Relaxed structures: Pm-3m TmAu(110) on C2/m SrBi2O4(100)

3 cells of TmAu(110) on 2 of SrBi2O4(100), with [1-11] along [001]; the film is strained by +0.9% and −0.7% in the plane and +0.0% along its normal. The learned potential PET-MAD placed the film on the substrate, for up to three pairs of terminations. DFT then relaxed up to 6 Å on each side of the interface, with the rest of the substrate held and the rest of the film rigid, and the same atoms of each slab alone.

The interface (15 Au, 16 Bi, 32 O, 8 Sr and 15 Tm atoms), relaxed in r2SCAN+rVV10:
86
Lattice="0 6.0357 0 -8.6748 0 0 0 0 43.2" pbc="T T F"
Bi -6.505 3.102 6.874
Bi -2.168 3.102 6.874
O -8.671 3.734 7.171
O -4.334 3.734 7.171
O -6.504 5.21 7.218
O -2.167 5.21 7.218
Bi -4.338 5.894 7.299
Bi -0.001 5.894 7.299
O -6.504 2.382 8.768
O -2.166 2.382 8.768
O -4.337 5.843 9.312
O 0.001 5.843 9.312
Sr -8.674 3.428 9.932
Sr -4.336 3.428 9.932
Sr -6.505 0.557 10.454
Sr -2.167 0.557 10.454
O -6.506 4.189 11.082
O -2.169 4.189 11.082
O -4.337 1.597 11.622
O 0 1.597 11.622
Bi -6.506 4.112 13.097
Bi -2.169 4.112 13.097
O -6.506 0.244 13.249
O -2.169 0.244 13.249
O -4.337 4.797 13.243
O 0 4.797 13.243
Bi -4.337 0.891 13.536
Bi 0 0.891 13.536
Bi -4.337 3.786 16.425
Bi 0 3.786 16.425
O -6.506 4.433 16.711
O -2.169 4.433 16.711
O -4.337 5.916 16.717
O 0 5.916 16.717
Bi -6.506 0.565 16.864
Bi -2.169 0.565 16.864
O -4.337 3.08 18.339
O 0 3.08 18.339
O -6.512 0.501 18.889
O -2.165 0.476 18.864
Sr -2.181 4.074 19.493
Sr -6.47 4.152 19.563
Sr -4.302 1.248 20.02
Sr -0.072 1.179 19.97
O -0.076 4.755 20.603
O -4.085 5.013 20.802
O -2.252 2.243 21.206
O -6.116 2.471 21.395
O -6.431 5.536 22.294
O -0.008 0.856 22.521
Bi -8.523 4.7 22.63
Bi -4.47 4.61 22.759
Bi -6.61 1.487 23.144
Bi -2.037 1.51 23.173
O -4.425 0.685 23.644
O -2.007 5.165 23.578
Tm -1.777 4.85 25.641
Tm -4.593 0.83 25.753
Tm -7.52 2.867 25.962
Au -1.662 1.887 26.133
Au -4.664 3.84 26.119
Au -7.546 5.853 26.074
Au -3.191 5.875 28.301
Tm -0.318 0.778 28.398
Au -6.115 1.876 28.381
Tm -3.177 2.865 28.391
Au -0.245 3.813 28.402
Tm -6.056 4.904 28.4
Tm -4.627 0.831 30.832
Au -1.736 1.836 30.832
Tm -7.519 2.842 30.832
Au -4.627 3.848 30.832
Tm -1.736 4.854 30.832
Au -7.519 5.86 30.832
Tm -0.299 0.828 33.378
Tm -3.191 2.84 33.378
Tm -6.082 4.852 33.378
Au -6.085 1.837 33.583
Au -0.302 3.849 33.583
Au -3.194 5.861 33.583
Au -1.748 1.838 35.758
Au -4.64 3.85 35.758
Au -7.532 5.862 35.758
Tm -4.637 0.834 36.071
Tm -7.529 2.846 36.071
Tm -1.745 4.857 36.071

The strained slab of Pm-3m TmAu(110) alone (15 Au and 15 Tm atoms), relaxed in r2SCAN+rVV10:
30
Lattice="0 6.0357 0 -8.6748 0 0 0 0 24" pbc="T T F"
Tm -4.625 0.835 7.011
Tm -7.516 2.846 7.011
Tm -1.733 4.858 7.011
Au -1.734 1.84 7.255
Au -4.625 3.852 7.255
Au -7.517 5.864 7.255
Au -6.074 1.841 9.463
Au -0.291 3.853 9.463
Au -3.182 5.865 9.463
Tm -0.287 0.835 9.552
Tm -3.179 2.847 9.552
Tm -6.071 4.859 9.552
Tm -4.62 0.834 11.986
Au -1.729 1.84 11.986
Tm -7.512 2.846 11.986
Au -4.62 3.852 11.986
Tm -1.729 4.858 11.986
Au -7.512 5.864 11.986
Tm -0.292 0.831 14.532
Tm -3.184 2.843 14.532
Tm -6.075 4.855 14.532
Au -6.078 1.84 14.737
Au -0.295 3.852 14.737
Au -3.187 5.864 14.737
Au -1.741 1.841 16.912
Au -4.633 3.853 16.912
Au -7.524 5.865 16.912
Tm -4.63 0.837 17.225
Tm -7.521 2.849 17.225
Tm -1.738 4.861 17.225
